Relaxed structures: Pm-3m Ti3InN(110) on P4/mbm Mo3B2(201)

2 cells of Ti3InN(110) on 1 of Mo3B2(201), with [1-10] along [010]; the film is strained by +4.0% and +1.7% in the plane and −3.0% along its normal. The learned potential PET-MAD placed the film on the substrate, for up to three pairs of terminations. DFT then relaxed up to 6 Å on each side of the interface, with the rest of the substrate held and the rest of the film rigid, and the same atoms of each slab alone.

The interface (24 B, 8 In, 36 Mo, 8 N and 24 Ti atoms), relaxed in r2SCAN+rVV10:
100
Lattice="6.0104 0 0 0 8.6958 0 0 0 38.4" pbc="T T F"
B 2.283 2.284 7.575
B 0.72 6.631 7.575
Mo 1.154 0.248 7.824
Mo 1.85 4.597 7.823
Mo 0.029 2.68 8.003
Mo 2.972 7.031 8.001
B 3.685 3.175 8.205
B 5.325 7.523 8.207
Mo 3.976 0.858 8.363
Mo 5.038 5.202 8.364
B 0.651 4.301 9.688
B 2.353 8.648 9.691
Mo 1.946 2.305 9.861
Mo 1.058 6.653 9.861
Mo 0.004 0.41 10.092
Mo 3 4.758 10.092
Mo 4.966 2.908 10.454
Mo 4.051 7.253 10.454
B 3.686 0.885 10.612
B 5.328 5.232 10.613
B 0.66 2.007 11.816
B 2.345 6.355 11.816
Mo 1.03 4.338 11.987
Mo 1.976 8.684 11.987
Mo 3.004 2.477 12.316
Mo 0 6.823 12.316
Mo 4.972 0.611 12.642
Mo 4.043 4.959 12.642
B 5.334 2.932 12.796
B 3.682 7.28 12.796
B 2.329 4.074 13.989
B 0.677 8.422 13.989
Mo 1.038 2.046 14.143
Mo 1.967 6.394 14.143
Mo 3.006 0.187 14.482
Mo 0.005 4.53 14.478
Mo 4.045 2.661 14.808
Mo 4.971 7.021 14.799
B 5.332 0.655 14.963
B 3.676 4.999 14.957
B 2.325 1.797 16.191
B 0.677 6.14 16.174
Mo 1.974 4.107 16.325
Mo 1.044 8.477 16.309
Mo 0.003 2.267 16.653
Mo 3.008 6.609 16.669
Mo 4.963 4.699 16.936
Mo 4.042 0.384 16.969
B 3.68 2.697 17.143
B 5.327 7.067 17.103
B 2.31 8.191 18.332
B 0.719 3.829 18.361
Mo 0.979 6.202 18.413
Mo 1.987 1.869 18.529
Mo 5.976 0.009 18.767
Mo 3.072 4.357 18.8
Mo 4.929 2.441 19.125
Mo 4.056 6.82 19.063
B 5.439 4.753 19.174
B 3.595 0.464 19.297
Ti 1.36 4.247 20.626
Ti 1.817 8.269 20.585
Ti 4.396 4.423 21.117
Ti 4.671 8.41 21.105
Ti 2.996 1.999 21.33
In 5.966 2.039 21.964
N 2.793 4.186 22.225
In 0.047 6.377 22.271
Ti 2.972 6.394 22.342
N 2.977 8.601 22.251
Ti 1.345 8.676 23.52
Ti 1.274 4.079 23.565
Ti 4.37 0.007 23.775
Ti 4.266 4.159 23.791
In 2.854 2.061 25.077
Ti 5.855 2.07 25.102
N 5.928 4.247 25.089
In 2.912 6.429 25.111
Ti 5.902 6.425 25.145
N 5.979 8.598 25.082
Ti 1.477 4.248 26.526
Ti 4.457 4.248 26.532
Ti 1.477 8.596 26.526
Ti 4.457 8.596 26.532
Ti 2.964 2.077 27.973
In 5.97 2.079 27.966
N 2.962 4.252 27.976
Ti 2.964 6.425 27.973
In 5.97 6.427 27.966
N 2.962 8.6 27.976
Ti 1.521 4.244 29.5
Ti 4.397 4.247 29.497
Ti 1.521 8.592 29.5
Ti 4.397 8.595 29.497
N 5.963 4.252 30.649
N 5.963 8.6 30.649
In 2.963 2.072 30.802
In 2.963 6.42 30.802
Ti 5.959 2.068 30.871
Ti 5.959 6.416 30.871

The strained slab of Pm-3m Ti3InN(110) alone (8 In, 8 N and 24 Ti atoms), relaxed in r2SCAN+rVV10:
40
Lattice="6.0104 0 0 0 8.6958 0 0 0 23.04" pbc="T T F"
Ti 1.542 4.211 6.533
Ti 4.244 4.211 6.53
Ti 1.542 8.559 6.533
Ti 4.244 8.559 6.53
In 5.899 2.037 7.645
In 5.899 6.385 7.645
Ti 2.894 2.037 7.852
Ti 2.894 6.385 7.852
N 2.894 4.21 7.958
N 2.894 8.558 7.958
Ti 1.359 4.21 9.281
Ti 4.429 4.21 9.282
Ti 1.359 8.558 9.281
Ti 4.429 8.558 9.282
In 2.895 2.036 10.706
Ti 5.901 2.036 10.665
N 5.898 4.211 10.745
In 2.895 6.384 10.706
Ti 5.901 6.384 10.665
N 5.898 8.559 10.745
Ti 1.406 4.209 12.14
Ti 4.385 4.209 12.146
Ti 1.406 8.557 12.14
Ti 4.385 8.557 12.146
Ti 2.893 2.038 13.586
In 5.899 2.04 13.58
N 2.891 4.212 13.589
Ti 2.893 6.386 13.586
In 5.899 6.388 13.58
N 2.891 8.56 13.589
Ti 1.45 4.204 15.114
Ti 4.326 4.208 15.111
Ti 1.45 8.552 15.114
Ti 4.326 8.556 15.111
N 5.892 4.212 16.262
N 5.892 8.56 16.262
In 2.892 2.032 16.416
In 2.892 6.38 16.416
Ti 5.888 2.028 16.485
Ti 5.888 6.376 16.485

The interface (24 B, 8 In, 36 Mo, 8 N and 24 Ti atoms), relaxed in r2SCAN+rVV10:
100
Lattice="6.0104 0 0 0 8.6958 0 0 0 38.4" pbc="T T F"
B 2.283 2.284 7.401
B 0.72 6.631 7.4
Mo 1.154 0.248 7.649
Mo 1.85 4.597 7.648
Mo 0.029 2.68 7.829
Mo 2.972 7.031 7.827
B 3.685 3.175 8.03
B 5.325 7.523 8.033
Mo 3.976 0.858 8.188
Mo 5.038 5.202 8.189
B 0.651 4.301 9.514
B 2.353 8.648 9.516
Mo 1.946 2.305 9.686
Mo 1.058 6.653 9.686
Mo 0.004 0.41 9.917
Mo 3 4.758 9.918
Mo 4.966 2.908 10.279
Mo 4.051 7.253 10.28
B 3.686 0.885 10.438
B 5.328 5.232 10.439
B 0.66 2.007 11.641
B 2.345 6.355 11.641
Mo 1.03 4.338 11.813
Mo 1.976 8.684 11.812
Mo 3.004 2.477 12.141
Mo 0 6.823 12.141
Mo 4.972 0.611 12.468
Mo 4.043 4.959 12.468
B 5.334 2.932 12.621
B 3.682 7.28 12.621
B 2.329 4.074 13.815
B 0.677 8.422 13.815
Mo 1.038 2.046 13.968
Mo 1.967 6.394 13.968
Mo 3.002 0.191 14.308
Mo 6.008 4.538 14.289
Mo 4.042 2.671 14.629
Mo 4.97 7.023 14.631
B 5.33 0.653 14.786
B 3.675 5.007 14.777
B 2.324 1.786 16.011
B 0.672 6.144 15.993
Mo 1.966 4.114 16.125
Mo 1.018 8.465 16.175
Mo 6.008 2.257 16.476
Mo 3.002 6.622 16.471
Mo 4.056 0.372 16.805
Mo 4.946 4.732 16.752
B 3.649 2.714 16.941
B 5.356 7.071 16.955
B 0.658 3.836 18.08
B 2.323 8.18 18.157
Mo 1.018 6.169 18.293
Mo 1.984 1.819 18.363
Mo 3.068 4.349 18.613
Mo 5.961 8.68 18.746
Mo 4.912 2.442 18.841
Mo 4.109 6.804 18.862
B 5.366 4.764 19.026
B 3.661 0.387 19.106
Ti 1.138 3.89 20.23
Ti 1.855 8.223 20.351
Ti 5.812 6.178 21.056
In 3.034 1.961 21.192
Ti 6.003 1.679 21.302
In 2.886 5.876 21.33
N 0.065 8.268 21.365
N 5.942 3.982 21.733
Ti 4.325 8.219 22.479
Ti 4.383 3.932 22.818
Ti 1.439 3.967 23.03
Ti 1.427 8.213 22.978
Ti 2.986 1.729 24.203
In 5.956 6.125 24.24
N 3.072 8.271 24.217
In 5.987 1.719 24.252
N 3.025 3.911 24.337
Ti 2.974 6.11 24.284
Ti 1.541 3.925 25.717
Ti 4.554 3.922 25.711
Ti 1.541 8.273 25.717
Ti 4.554 8.27 25.711
Ti 0 1.753 27.131
In 2.995 1.751 27.131
N 0.045 3.927 27.142
Ti 0 6.101 27.131
In 2.995 6.099 27.131
N 0.045 8.275 27.142
Ti 4.452 3.924 28.464
Ti 4.452 8.272 28.464
Ti 1.399 3.924 28.716
Ti 1.399 8.272 28.716
Ti 2.9 1.749 29.968
In 5.929 1.748 30.034
N 2.934 3.92 30.004
Ti 2.9 6.097 29.968
In 5.929 6.096 30.034
N 2.934 8.268 30.004
Ti 4.47 3.919 31.061
Ti 4.47 8.267 31.061

The strained slab of Pm-3m Ti3InN(110) alone (8 In, 8 N and 24 Ti atoms), relaxed in r2SCAN+rVV10:
40
Lattice="6.0104 0 0 0 8.6958 0 0 0 24" pbc="T T F"
Ti 1.344 3.894 6.572
Ti 1.344 8.241 6.572
In 2.805 1.72 7.611
In 2.805 6.068 7.611
Ti 5.778 1.72 7.734
N 5.85 3.894 7.657
Ti 5.779 6.068 7.734
N 5.85 8.242 7.657
Ti 4.311 3.893 8.944
Ti 4.311 8.241 8.944
Ti 1.351 3.894 9.226
Ti 1.351 8.242 9.226
N 2.998 3.894 10.549
N 2.998 8.241 10.549
Ti 2.968 1.719 10.558
In 5.948 1.72 10.554
Ti 2.968 6.067 10.558
In 5.948 6.068 10.554
Ti 1.52 3.896 12.005
Ti 4.533 3.893 11.999
Ti 1.52 8.244 12.005
Ti 4.533 8.241 11.999
In 2.974 1.723 13.419
Ti 5.989 1.724 13.418
N 0.024 3.899 13.429
In 2.974 6.071 13.419
Ti 5.989 6.072 13.418
N 0.024 8.247 13.429
Ti 4.431 3.896 14.752
Ti 4.431 8.243 14.752
Ti 1.377 3.896 15.003
Ti 1.377 8.244 15.003
Ti 2.879 1.721 16.255
In 5.908 1.719 16.322
N 2.913 3.891 16.291
Ti 2.879 6.069 16.255
In 5.908 6.067 16.322
N 2.913 8.239 16.291
Ti 4.449 3.89 17.349
Ti 4.449 8.238 17.349

The interface (24 B, 8 In, 36 Mo, 8 N and 24 Ti atoms), relaxed in r2SCAN+rVV10:
100
Lattice="6.0104 0 0 0 8.6958 0 0 0 38.4" pbc="T T F"
B 2.283 2.284 7.611
B 0.72 6.631 7.61
Mo 1.154 0.248 7.859
Mo 1.85 4.597 7.858
Mo 0.029 2.68 8.039
Mo 2.972 7.031 8.037
B 3.685 3.175 8.24
B 5.325 7.523 8.242
Mo 3.976 0.858 8.398
Mo 5.038 5.202 8.399
B 0.651 4.301 9.723
B 2.353 8.648 9.726
Mo 1.946 2.305 9.896
Mo 1.058 6.653 9.896
Mo 0.004 0.41 10.127
Mo 3 4.758 10.128
Mo 4.966 2.908 10.489
Mo 4.051 7.253 10.489
B 3.686 0.885 10.648
B 5.328 5.232 10.649
B 0.66 2.007 11.851
B 2.345 6.355 11.851
Mo 1.03 4.338 12.023
Mo 1.976 8.684 12.022
Mo 3.004 2.477 12.351
Mo 0 6.823 12.351
Mo 4.972 0.611 12.678
Mo 4.043 4.959 12.678
B 5.334 2.932 12.831
B 3.682 7.28 12.831
B 2.329 4.074 14.025
B 0.677 8.422 14.025
Mo 1.038 2.046 14.178
Mo 1.967 6.394 14.178
Mo 3.002 0.19 14.509
Mo 0.004 4.538 14.509
Mo 4.043 2.68 14.85
Mo 4.973 7.029 14.851
B 5.339 0.661 15
B 3.677 5.009 15
B 2.314 1.799 16.227
B 0.692 6.147 16.227
Mo 1.966 4.126 16.346
Mo 1.04 8.475 16.346
Mo 0.009 2.261 16.716
Mo 2.997 6.609 16.717
Mo 4.01 0.387 16.968
Mo 5.006 4.735 16.967
B 3.645 2.702 17.174
B 5.372 7.05 17.174
B 0.687 3.862 18.405
B 2.319 8.21 18.406
Mo 1.941 1.893 18.709
Mo 1.065 6.24 18.706
Mo 5.978 0.032 18.764
Mo 3.039 4.38 18.764
Mo 4.891 2.437 19.067
Mo 4.125 6.785 19.067
B 3.621 0.427 19.18
B 5.395 4.774 19.178
Ti 1.269 4.065 20.66
Ti 1.737 8.406 20.661
N 1.559 1.95 20.966
N 1.446 6.295 20.967
In 4.38 4.264 21.176
In 4.639 8.608 21.177
Ti 0.034 2.012 22.308
Ti 3.068 2.054 22.288
Ti 2.974 6.359 22.309
Ti 5.951 6.402 22.295
N 4.527 2.069 23.775
In 1.494 4.198 23.761
N 4.489 6.417 23.777
In 1.511 8.546 23.761
Ti 4.515 4.243 23.881
Ti 4.499 8.592 23.881
Ti 3.003 2.044 25.22
Ti 6.003 2.032 25.242
Ti 0 6.392 25.224
Ti 3.01 6.38 25.241
N 1.501 2.032 26.668
Ti 1.506 4.206 26.677
In 4.511 4.205 26.689
N 1.501 6.38 26.668
Ti 1.506 8.554 26.677
In 4.511 8.553 26.689
Ti 0.022 2.03 28.088
Ti 2.987 2.03 28.081
Ti 0.022 6.378 28.088
Ti 2.987 6.378 28.081
N 4.509 2.031 29.397
N 4.509 6.379 29.397
Ti 4.515 4.205 29.602
Ti 4.515 8.553 29.602
In 1.509 4.204 29.693
In 1.509 8.552 29.693
Ti 3.163 2.034 30.852
Ti 5.859 2.03 30.86
Ti 3.163 6.382 30.852
Ti 5.859 6.378 30.86

The strained slab of Pm-3m Ti3InN(110) alone (8 In, 8 N and 24 Ti atoms), relaxed in r2SCAN+rVV10:
40
Lattice="6.0104 0 0 0 8.6958 0 0 0 23.04" pbc="T T F"
Ti 1.513 8.602 6.448
In 4.519 4.143 6.543
In 4.519 8.522 6.54
N 1.513 1.939 6.595
Ti 1.514 3.844 6.59
N 1.513 6.651 6.78
Ti 3.053 6.363 7.915
Ti 5.984 6.363 7.915
Ti 3.055 1.898 7.964
Ti 5.982 1.898 7.964
N 4.519 2.001 9.445
In 1.513 4.161 9.414
N 4.518 6.344 9.418
In 1.513 8.531 9.434
Ti 4.518 4.186 9.458
Ti 4.519 8.508 9.497
Ti 0.004 2.008 10.904
Ti 3.022 2.008 10.904
Ti 0.003 6.351 10.887
Ti 3.023 6.352 10.886
N 1.512 2.014 12.318
Ti 1.516 4.188 12.326
In 4.521 4.187 12.338
N 1.512 6.362 12.318
Ti 1.516 8.536 12.326
In 4.521 8.535 12.338
Ti 0.032 2.012 13.738
Ti 2.997 2.012 13.731
Ti 0.032 6.36 13.738
Ti 2.997 6.36 13.731
N 4.519 2.013 15.046
N 4.519 6.361 15.046
In 1.519 4.185 15.343
Ti 4.525 4.187 15.252
In 1.519 8.533 15.343
Ti 4.525 8.535 15.252
Ti 3.173 2.016 16.502
Ti 5.869 2.012 16.51
Ti 3.173 6.364 16.502
Ti 5.869 6.36 16.51
